Relaxed structures: amorphous Sb18Ge12Ag10Se60

A learned potential made each cell by melting and quenching, and DFT then relaxed it at 0 K.

A cell of the glass, with its volume free (10 Ag, 12 Ge, 18 Sb and 60 Se atoms), relaxed in r2SCAN+rVV10:
100
Lattice="14.1262 0 0 0 14.1262 0 0 0 14.1262" pbc="T T T"
Se 14.087 1.606 0.261
Ag 7.46 3.261 0.332
Se 10.494 3.013 0.512
Sb 4.353 2.631 0.58
Ag 11.779 9.649 0.652
Se 7.552 5.945 1.018
Se 5.577 9.653 1.145
Se 0.178 11.281 1.212
Se 4.915 0.137 1.306
Se 9.825 11.704 1.327
Se 11.269 13.553 1.258
Ge 7.324 0.256 1.508
Ge 1.766 2.273 1.711
Se 3.204 5.416 1.677
Ge 9.615 6.771 1.948
Se 7.883 2.192 2.594
Se 4.876 4.065 2.662
Se 1.237 4.444 2.7
Se 12.722 8.27 2.81
Se 7.979 12.423 2.771
Se 3.194 11.845 2.887
Se 8.87 8.752 2.954
Ge 4.065 9.688 2.96
Se 2.165 8.214 3.065
Ge 0.436 9.831 3.101
Se 10.841 5.198 3.167
Se 2.109 0.844 3.65
Se 12.947 12.695 3.783
Se 12.787 2.5 4.044
Sb 10.977 9.58 4.278
Ge 14.045 0.66 4.602
Sb 5.183 12.394 4.573
Se 7.447 5.426 4.74
Ag 2.757 3.585 4.911
Se 5.404 9.76 4.973
Se 9.909 0.983 5.147
Se 14.121 11.075 5.085
Se 5.891 1.557 5.27
Se 3.984 6.056 5.337
Sb 9.877 5.425 5.595
Ag 11.012 12.833 5.896
Se 0.158 5.429 6.2
Se 10.628 7.897 6.227
Se 3.319 12.895 6.328
Sb 11.727 2.024 6.795
Se 13.729 0.172 6.904
Sb 7.971 0.932 6.924
Sb 6.002 5.216 6.926
Ge 2.226 6.485 6.898
Se 7.501 12.431 6.877
Se 1.65 8.758 7.219
Ag 3.828 10.167 7.167
Se 2.523 2.5 7.289
Sb 4.508 0.866 7.372
Se 11.53 11.042 7.666
Se 6.637 7.459 7.919
Se 9.493 3.785 8.168
Se 13.18 5.449 8.274
Sb 9.297 9.987 8.38
Sb 12.732 8.055 8.704
Se 10.473 0.423 8.766
Ag 8.733 6.201 8.781
Se 2.837 5.918 9.114
Se 5.494 10.306 9.209
Sb 6.704 12.61 9.476
Sb 3.845 3.541 9.643
Ag 1.97 8.505 9.836
Se 10.376 8.086 9.89
Ag 11.933 12.42 9.931
Se 3.164 13.787 9.947
Sb 0.056 2.549 10.014
Ag 5.497 7.073 10.189
Se 0.571 11.096 10.177
Se 6.905 2.008 10.332
Sb 9.589 2.325 10.308
Se 8.963 11.658 10.439
Se 13.404 0.258 11.144
Se 13.781 7.646 11.162
Sb 3.85 10.769 11.217
Ge 1.285 13.155 11.235
Se 12.4 3.853 11.385
Se 8.713 5.189 11.354
Se 2.073 3.033 11.533
Se 4.912 4.998 11.771
Se 3.726 8.301 11.933
Ge 13.724 9.861 12.03
Ge 6.863 3.672 12.116
Sb 4.392 0.139 12.336
Se 7.37 8.64 12.443
Se 5.841 12.071 12.397
Se 11.774 11.021 12.524
Ge 8.607 6.74 13.117
Ag 8.839 10.797 13.058
Sb 10.549 0.816 13.268
Se 8.08 0.053 13.352
Se 2.285 13.143 13.393
Se 1.164 9.672 13.843
Ge 5.424 7.678 13.871
Sb 12.878 3.874 13.99
Se 10.808 7.125 14

A cell of the glass, with its volume free (10 Ag, 12 Ge, 18 Sb and 60 Se atoms), relaxed in r2SCAN+rVV10:
100
Lattice="14.2637 0 0 0 14.2637 0 0 0 14.2637" pbc="T T T"
Ge 13.106 3.098 0.059
Se 1.168 3.654 0.343
Se 12.339 0.921 0.466
Se 5.667 7.757 0.771
Ag 0.073 6.042 0.964
Se 13.658 11.646 1.01
Se 5.103 1.585 1.232
Se 8.383 13.248 1.292
Sb 10.932 9.669 1.376
Se 12.179 4.66 1.55
Se 2.945 11.058 1.52
Se 7.118 4.468 1.889
Ag 9.645 5.288 1.935
Sb 0.751 9.733 2.163
Ag 2.81 1.802 2.439
Se 8.623 9.09 2.446
Se 11.777 11.932 2.425
Sb 6.012 13.57 2.358
Ge 5.796 6.268 2.604
Se 12.339 8.047 2.859
Se 3.837 4.932 2.958
Se 4.283 9.818 3.026
Sb 1.78 6.482 3.298
Se 0.478 1.23 3.405
Ag 12.86 3.108 3.511
Se 7.07 1.021 4.017
Sb 1.342 13.105 4.213
Ge 8.706 7.852 4.436
Se 9.894 5.784 4.571
Se 3.582 0.062 4.659
Se 0.351 4.792 4.724
Se 6.337 7.405 4.691
Se 6.88 11.479 4.712
Se 9.914 12.535 4.746
Se 10.775 2.346 4.879
Se 3.217 10.483 5.04
Sb 11.781 14.124 5.381
Sb 12.2 8.152 5.528
Se 13.451 10.444 5.515
Se 2.346 7.604 5.59
Sb 7.807 13.626 5.87
Se 3.952 4.189 6.065
Sb 1.475 1.725 6.191
Se 9.776 9.148 6.18
Ge 5.069 11.384 6.222
Sb 8.304 4.343 6.313
Se 0.629 13.555 6.729
Sb 1.759 5.445 6.853
Se 4.611 13.588 7.042
Ge 11.505 2.573 7.162
Se 13.742 3.015 7.69
Se 7.296 6.327 7.747
Ge 0.049 10.174 7.747
Se 10.938 0.346 7.825
Se 5.696 9.677 7.788
Se 2.36 9.865 8.017
Se 10.166 4.295 8.135
Ge 4.289 3.433 8.252
Ag 9.471 7.685 8.342
Se 13.254 8.076 8.438
Se 6.501 2.651 8.487
Ag 3.699 7.669 8.673
Se 11.054 11.25 8.696
Se 2.5 2.017 8.811
Se 5.997 13.396 9.212
Sb 13.492 12.202 9.382
Se 4.297 5.351 9.802
Sb 6.944 4.97 9.942
Ge 11.876 9.42 9.868
Sb 5.574 11.008 10.062
Se 8.178 10.996 10.059
Ag 3.974 0.366 10.349
Ag 1.584 9.197 10.407
Se 1.964 12.838 10.503
Se 10.371 7.842 10.818
Se 12.475 1.621 11.028
Se 6.57 7.644 11.248
Se 0.877 6.532 11.274
Se 13.514 10.413 11.332
Ge 8.384 9.125 11.49
Ag 0.493 0.526 11.562
Se 4.512 2.352 12.031
Se 12.495 3.763 12.063
Sb 2.105 4.112 12.097
Se 3.579 9.375 12.165
Se 8.904 1.806 12.64
Se 10.78 12.661 12.617
Ge 10.944 0.739 12.778
Ge 2.266 7.562 12.882
Sb 2.269 11.914 12.917
Ag 9.805 4.14 13.035
Sb 8.191 12.709 13.008
Se 4.786 12.728 13.11
Se 3.628 5.706 13.507
Ge 3.984 0.692 13.593
Se 8.24 10.119 13.635
Sb 6.965 5.85 13.673
Se 9.418 6.548 13.791
Se 1.695 0.234 13.966
Se 0.38 8.357 14.19

A cell of the glass, with its volume free (10 Ag, 12 Ge, 18 Sb and 60 Se atoms), relaxed in r2SCAN+rVV10:
100
Lattice="14.2316 0 0 0 14.2316 0 0 0 14.2316" pbc="T T T"
Ag 4.718 4.319 0.15
Se 13.281 9.65 0.203
Se 3.994 12.9 0.545
Ag 5.32 8.544 0.771
Ge 8.968 9.99 0.775
Se 9.893 7.792 0.885
Se 12.693 14.009 0.875
Ge 13.863 1.808 0.985
Se 2.644 9.318 0.96
Ag 2.101 4.213 1.131
Se 8.217 1.176 1.257
Ge 0.659 11.098 1.531
Se 10.228 11.887 1.483
Sb 12.699 5.884 1.728
Se 1.002 6.508 1.754
Se 6.849 10.357 1.836
Se 12.29 3.304 2.062
Se 4.922 2.756 2.209
Se 1.633 1.896 2.256
Se 6.593 14.018 2.287
Sb 7.447 3.274 2.564
Se 4.911 7.23 3.074
Ag 4.117 4.872 3.248
Se 13.728 10.292 3.517
Se 7.696 6.559 3.648
Se 10.056 5.978 4.141
Sb 10.569 11.544 4.058
Se 3.966 10.779 4.162
Se 11.465 13.943 4.313
Sb 0.135 2.389 4.596
Se 0.229 5.018 4.612
Ge 7.175 14.114 4.621
Ge 3.966 8.497 4.788
Se 7.757 2.154 4.956
Se 8.275 12.142 5.306
Se 1.807 7.882 5.457
Sb 0.871 11.095 5.565
Se 0.815 13.693 5.608
Se 5.054 13.892 5.73
Sb 2.593 4.999 5.75
Ge 7.424 7.286 5.879
Se 2.287 2.415 6.085
Se 8.945 9.026 6.285
Ge 10.04 5.118 6.375
Sb 5.257 11.341 6.42
Se 10.674 2.789 6.612
Sb 12.642 13.624 6.635
Se 5.286 7.916 6.754
Se 12.795 11.007 6.917
Se 12.95 2.722 7.267
Se 7.858 5.378 7.258
Ag 13.686 5.277 7.386
Se 11.509 6.651 7.556
Se 3.173 11.192 8.017
Se 9.411 13.892 8.23
Se 1.9 5.39 8.291
Sb 2.465 8.003 8.26
Se 6.019 2.155 8.377
Sb 3.826 0.694 8.516
Sb 8.322 8.864 8.831
Se 14.197 8.795 8.878
Se 7.036 11.091 9.114
Se 10.607 9.991 9.394
Ag 13.908 11.453 9.395
Se 1.097 13.831 9.528
Sb 12.746 0.671 9.902
Se 8.969 3.379 9.942
Se 5.467 5.573 9.877
Ge 10.017 1.206 9.954
Sb 11.696 5.54 9.956
Ag 4.514 10.747 10.209
Sb 9.388 12.12 10.233
Se 2.902 2.505 10.255
Ge 5.163 3.264 10.253
Se 13.649 7.28 10.623
Se 4.758 13.477 10.604
Se 3.251 8.401 10.997
Se 9.63 6.73 11.108
Se 12.184 12.65 11.106
Se 12.723 2.5 11.835
Ge 4.37 6.434 11.815
Sb 2.468 14.037 11.76
Se 1.645 11.472 12.01
Se 8.934 0.437 12.061
Ge 8.297 2.776 12.185
Se 5.92 2.614 12.432
Se 2.63 5.137 12.707
Sb 11.008 8.368 12.694
Se 5.395 10.249 12.651
Se 8.851 10.19 12.669
Se 0.468 2.598 13.12
Ag 11.097 0.822 13.422
Se 12.727 6.06 13.351
Ag 13.724 12.261 13.425
Ag 8.519 6.001 13.514
Se 5.987 6.54 13.568
Sb 0.784 7.721 13.618
Ge 3.306 10.949 13.617
Se 9.533 3.654 13.929
Sb 6.472 12.22 14.198

A cell of the glass, with its volume free (10 Ag, 12 Ge, 18 Sb and 60 Se atoms), relaxed in r2SCAN+rVV10:
100
Lattice="14.0309 0 0 0 14.0309 0 0 0 14.0309" pbc="T T T"
Se 9.286 6.237 0.388
Ag 11.839 6.978 0.411
Ge 13.998 3.647 0.553
Sb 5.888 8.705 0.668
Se 1.625 12.822 0.821
Se 0.314 6.002 0.871
Se 11.607 3.435 0.974
Ag 8.85 8.736 1.065
Se 8.032 12.332 1.257
Se 11.973 12.793 1.327
Se 3.444 8.056 1.449
Se 0.978 1.876 1.65
Ag 4.845 2.852 1.581
Se 13.583 9.558 1.637
Ge 9.817 13.854 1.653
Sb 8.031 3.596 2.05
Ag 2.67 5.439 2.218
Se 6.392 5.694 2.523
Se 4.289 11.765 2.472
Se 6.746 1.741 3.135
Ge 11.551 4.407 3.122
Se 11.487 6.828 3.234
Ag 0.363 6.687 3.422
Se 9.137 9.593 3.526
Sb 12.754 0.151 3.557
Sb 3.906 0.048 3.682
Sb 0.811 10.517 3.743
Se 3.345 3.504 3.841
Se 10.123 0.392 3.918
Se 5.286 10.201 3.931
Sb 8.999 6.973 4.214
Se 13.436 3.631 4.283
Se 9.54 3.97 4.293
Ge 5.118 4.907 4.42
Sb 7.216 11.867 4.542
Ag 11.453 9.579 4.617
Se 12.853 11.851 4.795
Se 13.923 8.572 5.248
Se 1.806 13.687 5.161
Se 4.107 6.832 5.382
Se 5.447 13.611 5.73
Sb 1.701 5.532 5.85
Se 6.566 4.526 6.299
Se 12.74 4.987 6.291
Sb 6.876 8.679 6.441
Sb 7.734 2.143 6.548
Se 13.011 1.04 6.644
Se 2.937 10.096 6.788
Se 9.213 7.515 6.87
Ge 3.125 0.617 7.008
Se 7.64 11.061 6.975
Se 1.91 3.234 7.31
Se 9.866 3.268 7.785
Se 11.357 10.301 7.802
Ag 4.467 6.125 7.977
Sb 13.384 3.184 8.094
Sb 0.931 9.031 8.099
Se 9.566 13.588 8.06
Se 1.767 6.598 8.266
Ge 11.925 13.806 8.348
Se 13.103 11.723 8.449
Ag 8.569 5.477 8.488
Se 12.049 6.652 8.515
Se 5.91 8.291 8.848
Ge 4.122 9.926 8.818
Se 6.565 1.801 8.895
Se 1.852 0.221 9.352
Se 5.12 12.004 9.415
Ge 6.661 4.202 9.7
Sb 9.463 1.563 9.787
Ag 3.065 2.519 9.767
Se 10.076 10.554 9.761
Se 4.39 4.678 10.153
Se 12.094 0.968 10.354
Se 2.486 9.34 10.392
Ge 12.478 5.916 10.639
Se 8.672 7.174 10.66
Se 0.667 4.987 11.02
Sb 3.142 12.724 11.035
Ge 10.305 8.8 11.351
Se 7.763 13.191 11.381
Se 11.049 4.222 11.533
Sb 7.109 10.655 11.503
Se 4.229 0.97 11.806
Se 12.458 7.954 12.006
Se 7.521 3.678 12.098
Ge 9.125 5.431 12.231
Se 13.494 11.613 12.191
Se 0.217 3.048 12.259
Se 5.64 7.269 12.55
Se 9.416 10.242 13.041
Sb 3.067 6.739 13.146
Se 5.392 10.98 13.427
Ge 7.447 13.914 13.592
Sb 13.679 13.888 13.566
Se 3.36 4.267 13.802
Ag 5.942 4.827 13.825
Sb 1.148 10.463 13.769
Se 5.193 0.65 13.97
Se 9.309 1.378 13.951

A cell of the glass, with its volume free (10 Ag, 12 Ge, 18 Sb and 60 Se atoms), relaxed in r2SCAN+rVV10:
100
Lattice="14.0624 0 0 0 14.0624 0 0 0 14.0624" pbc="T T T"
Se 4.118 6.977 0.26
Se 12.305 9.528 0.347
Sb 0.946 2.599 0.482
Se 7.775 5.909 0.479
Se 3.322 12.727 0.64
Sb 6.269 3.772 0.723
Se 8.475 9.173 0.89
Sb 1.669 7.081 1.202
Sb 9.335 11.578 1.214
Se 8.303 2.203 1.274
Se 1.506 9.789 1.345
Se 13.822 12.471 1.711
Se 3.635 1.484 1.823
Sb 5.966 9.867 1.902
Ag 12.653 5.599 2.058
Se 12.369 1.37 2.17
Ag 10.039 7.239 2.221
Se 7.012 12.258 2.277
Se 1.391 4.275 2.482
Se 5.47 4.649 3.057
Ge 3.494 3.35 3.225
Ge 9.275 3.135 3.264
Ag 12.949 10.461 3.35
Se 11.702 3.238 3.48
Se 10.514 11.411 3.507
Ge 13.525 13.838 3.509
Ge 2.433 9.692 3.599
Ag 3.979 13.623 3.591
Se 2.818 7.35 3.683
Se 6.847 8.133 3.662
Se 8.668 5.341 3.775
Se 12.283 7.481 3.817
Se 4.324 11.011 4.024
Se 1.466 0.462 4.647
Se 8.612 1.358 4.659
Sb 9.465 9.468 5.094
Se 0.83 10.265 5.185
Ag 0.731 7.437 5.385
Se 12.295 13.249 5.479
Se 3.234 3.189 5.571
Sb 11.649 5.624 5.593
Se 5.617 0.184 5.703
Se 7.542 11.162 5.711
Sb 5.764 2.838 6.02
Sb 5.875 8.675 6.024
Se 0.095 4.836 6.127
Ag 8.385 5.106 6.368
Se 4.384 6.351 6.606
Ag 2.991 11.172 6.596
Ge 0.181 14.045 6.583
Sb 10.28 1.718 6.659
Se 7.996 7.636 7.109
Se 10.872 10.485 7.141
Se 3.935 13.627 7.267
Ge 8.93 11.705 7.596
Se 8.715 0.017 7.896
Se 11.609 6.888 7.902
Se 13.864 1.872 7.984
Se 9.207 3.505 8.186
Ge 13.71 5.854 8.257
Ge 3.239 7.465 8.339
Se 0.915 7.906 8.252
Se 0.928 12.537 8.336
Se 5.127 2.717 8.564
Se 4.115 9.649 8.628
Se 5.82 12.514 8.697
Sb 5.968 5.18 9.042
Ag 7.071 8.632 9.302
Se 11.437 13.699 9.422
Ge 13.762 0.141 9.657
Ag 7.508 1.887 9.672
Se 8.006 11.125 9.681
Ag 2.262 10.535 10.136
Se 13.592 4.574 10.223
Se 3.626 5.935 10.158
Sb 1.808 3.166 10.502
Se 12.145 9.453 10.527
Se 9.541 6.297 10.873
Sb 4.484 12.689 10.915
Se 6.549 4.112 11.445
Se 0.72 1.043 11.606
Sb 10.209 12.746 11.595
Se 8.687 0.85 11.844
Se 4.825 1.014 11.757
Se 6.462 8.187 11.777
Sb 11.088 1.993 11.909
Sb 9.965 8.681 11.867
Sb 3.653 8.199 12.096
Ge 7.557 6.106 12.184
Se 0.942 11.381 12.155
Se 0.899 7.466 12.404
Ge 13.644 9.431 12.361
Se 6.308 11.691 12.524
Se 2.445 4.014 12.883
Se 11.885 13.92 13.194
Ge 2.98 10.638 13.57
Se 11.351 7.457 13.743
Se 13.092 4.432 13.791
Se 10.868 3.551 14.024
Sb 5.648 13.762 13.996

A cell of the glass, with its volume free (10 Ag, 12 Ge, 18 Sb and 60 Se atoms), relaxed in r2SCAN+rVV10:
100
Lattice="14.117 0 0 0 14.117 0 0 0 14.117" pbc="T T T"
Ge 9.637 2.69 0.014
Se 8.047 4.48 0.043
Se 0.947 13.499 0.022
Se 8.572 0.549 0.164
Se 13.44 5.097 0.368
Ag 4.32 3.811 0.517
Se 5.366 7.575 0.927
Se 11.46 13.321 1.511
Se 0.872 8.446 1.559
Sb 13.665 11.975 1.602
Sb 1.409 5.848 1.716
Se 10.954 3.297 2.041
Sb 6.987 9.193 2.295
Se 2.971 11.964 2.444
Sb 2.059 0.483 2.551
Se 6.56 13.193 2.627
Se 9.329 6.255 2.75
Se 11.695 9.405 2.744
Ag 12.526 1.328 2.818
Se 4.319 4.615 3.024
Se 0.777 3.022 3.379
Se 7.234 2.986 3.644
Se 0.029 13.522 3.811
Ge 9.559 2.714 3.892
Se 7.414 7.013 3.927
Sb 13.849 8.444 3.882
Se 13.189 5.905 4.05
Se 5.129 9.594 4.106
Sb 4.84 12.162 4.237
Se 9.765 0.402 4.294
Ge 2.935 3.3 4.343
Se 8.691 10.922 4.413
Ge 10.896 6.091 4.537
Se 2.566 7.175 4.58
Sb 7.169 0.592 4.696
Se 3.703 1.067 4.726
Ge 10.695 9.847 4.821
Ag 13.068 2.931 5.262
Se 1.927 10.591 5.632
Se 10.478 4.036 5.714
Sb 4.73 5.99 5.714
Se 10.752 7.778 6.209
Ag 8.122 8.266 6.152
Se 11.817 11.168 6.413
Se 3.096 4.117 6.591
Ge 2.256 8.404 6.568
Ag 5.799 9.746 6.768
Se 12.585 0.801 6.866
Sb 9.425 12.063 7.034
Sb 2.532 12.599 7.217
Ag 2.886 1.4 7.405
Se 8.639 1.521 7.402
Se 13.703 4 7.738
Ag 8.956 5.766 7.734
Se 0.238 7.805 7.74
Se 4.215 7.749 7.75
Se 6.534 5.003 7.948
Ge 0.435 1.735 8.053
Se 8.095 10.054 8.15
Ge 7.07 2.811 8.597
Se 4.386 11.409 8.551
Sb 6.44 13.157 8.633
Se 0.448 11.977 8.655
Sb 1.371 5.67 8.775
Se 5.124 1.371 8.899
Sb 10.989 1.36 8.934
Se 11.028 5.581 9.242
Se 10.653 12.955 9.471
Ag 1.507 9.891 9.656
Se 10.672 9.376 9.933
Se 13.696 1.47 10.365
Se 3.236 3.588 10.641
Se 8.177 3.018 10.726
Ge 10.13 7.059 10.751
Se 2.455 7.933 10.887
Ag 8.892 11.262 10.914
Se 13.913 5.322 10.99
Se 7.776 7.17 11.021
Se 12.7 9.668 10.998
Sb 0.339 13.197 11.029
Se 2.917 13.738 10.993
Se 6.689 12.666 11.1
Se 4.775 8.228 11.16
Sb 6.785 4.906 11.884
Ag 7.116 0.961 12.015
Ge 3.097 1.713 12.166
Ge 1.689 4.481 12.254
Se 11.341 2.299 12.619
Se 10.843 6.805 12.996
Sb 13.383 7.215 12.958
Sb 10.739 13.632 13.129
Se 2.595 10.265 13.295
Se 1.18 2.473 13.403
Ge 4.741 9.177 13.377
Se 12.045 10.413 13.351
Se 9.775 10.828 13.377
Se 4.949 1.58 13.582
Se 2.984 5.923 13.662
Sb 3.769 12.452 13.999
Se 6.13 10.993 14.066
